Relaxed surfaces of MnAlNi2 (Fm-3m)

Miller indices refer to the conventional cell with roughly a = 5.8 Å. A slab's termination, or an adsorbate's site, needn't be the most stable one. Unless it was free, the lattice is the bulk crystal's, which may come from another functional.

A (110) slab (4 Al, 4 Mn and 8 Ni atoms, net moment 17.2 μB), relaxed in RPBE:
16
Lattice="4.1357 0 0 0 5.8487 0 0 0 20.4835" pbc="T T F"
Mn 0 0 7.063
Al 0 2.924 7.106
Ni 2.068 1.514 7.259
Ni 2.068 4.334 7.259
Al 2.068 0 9.215
Ni 0 1.459 9.197
Mn 2.068 2.924 9.237
Ni 0 4.39 9.197
Mn 0 0 11.247
Ni 2.068 1.465 11.287
Al 0 2.924 11.269
Ni 2.068 4.384 11.287
Ni 0 1.41 13.225
Ni 0 4.439 13.225
Al 2.068 0 13.377
Mn 2.068 2.924 13.421

A (110) slab with H added as an adsorbate (8 Al, 1 H, 8 Mn and 16 Ni atoms, net moment 34.4 μB), relaxed in RPBE with the first 16 atoms held:
33
Lattice="4.1357 5.8487 0 -4.1357 5.8487 0 0 0 20.4835" pbc="T T F"
Mn 0 0 5.813
Mn 0 5.849 5.813
Al 0 2.924 5.856
Al 0 8.773 5.856
Ni -2.068 4.334 6.009
Ni 2.068 4.334 6.009
Ni -2.068 7.363 6.009
Ni 2.068 7.363 6.009
Ni 0 1.459 7.947
Ni 0 4.39 7.947
Ni 0 7.308 7.947
Ni 0 10.238 7.947
Mn -2.068 2.924 7.987
Mn 2.068 2.924 7.987
Al -2.068 5.849 7.965
Al 2.068 5.849 7.965
Mn 0.002 0.009 10.003
Al 0.002 2.924 9.975
Ni -2.065 4.378 10.035
Ni 2.068 4.377 10.037
Mn 0.002 5.839 10.003
Ni -2.067 7.32 10.037
Ni 2.071 7.32 10.035
Al 0.003 8.773 10.033
Ni 0.005 1.475 11.981
Ni 0.005 4.374 11.981
Ni 0.006 7.242 11.973
Ni 0.006 10.304 11.973
Al -2.063 5.849 12.109
Al 2.072 5.848 12.109
Mn -2.028 8.773 12.201
Mn 2.04 8.773 12.2
H -0.056 2.924 12.91

A (110) slab with N added as an adsorbate (8 Al, 8 Mn, 1 N and 16 Ni atoms, net moment 33.4 μB), relaxed in RPBE with the first 16 atoms held:
33
Lattice="4.1357 5.8487 0 -4.1357 5.8487 0 0 0 20.4835" pbc="T T F"
Mn 0 0 5.813
Mn 0 5.849 5.813
Al 0 2.924 5.856
Al 0 8.773 5.856
Ni -2.068 4.334 6.009
Ni 2.068 4.334 6.009
Ni -2.068 7.363 6.009
Ni 2.068 7.363 6.009
Ni 0 1.459 7.947
Ni 0 4.39 7.947
Ni 0 7.308 7.947
Ni 0 10.238 7.947
Mn -2.068 2.924 7.987
Mn 2.068 2.924 7.987
Al -2.068 5.849 7.965
Al 2.068 5.849 7.965
Al -0.001 2.924 10.037
Ni -2.053 4.36 10.032
Ni 2.05 4.362 10.035
Mn -0.002 5.876 9.996
Ni -2.086 7.335 10.035
Ni 2.083 7.337 10.032
Al -0.003 8.773 10.008
Mn -0.002 11.67 9.996
Ni -0.001 7.353 11.979
Ni -0.001 10.193 11.979
Ni 0.001 1.166 12.087
Ni 0.001 4.682 12.087
Al -2.069 5.846 12.09
Al 2.067 5.851 12.09
Mn -1.948 2.924 12.215
Mn 1.945 2.924 12.211
N -0.002 2.924 12.594

A (110) slab (8 Al, 8 Mn and 16 Ni atoms, net moment 34.6 μB), relaxed in RPBE with the first 16 atoms held:
32
Lattice="4.1357 5.8487 0 -4.1357 5.8487 0 0 0 20.4835" pbc="T T F"
Mn 0 0 5.813
Mn 0 5.849 5.813
Al 0 2.924 5.856
Al 0 8.773 5.856
Ni -2.068 4.334 6.009
Ni 2.068 4.334 6.009
Ni -2.068 7.363 6.009
Ni 2.068 7.363 6.009
Ni 0 1.459 7.947
Ni 0 4.39 7.947
Ni 0 7.308 7.947
Ni 0 10.238 7.947
Mn -2.068 2.924 7.987
Mn 2.068 2.924 7.987
Al -2.068 5.849 7.965
Al 2.068 5.849 7.965
Mn 0 0 9.995
Al 0 2.924 10.022
Ni -2.068 4.383 10.037
Ni 2.068 4.383 10.037
Mn 0 5.849 9.995
Ni -2.068 7.314 10.037
Ni 2.068 7.314 10.037
Al 0 8.773 10.022
Ni 0 1.405 11.976
Ni 0 4.444 11.976
Ni 0 7.254 11.976
Ni 0 10.292 11.976
Al -2.068 5.849 12.132
Al 2.068 5.849 12.132
Mn -2.068 2.924 12.172
Mn 2.068 2.924 12.172
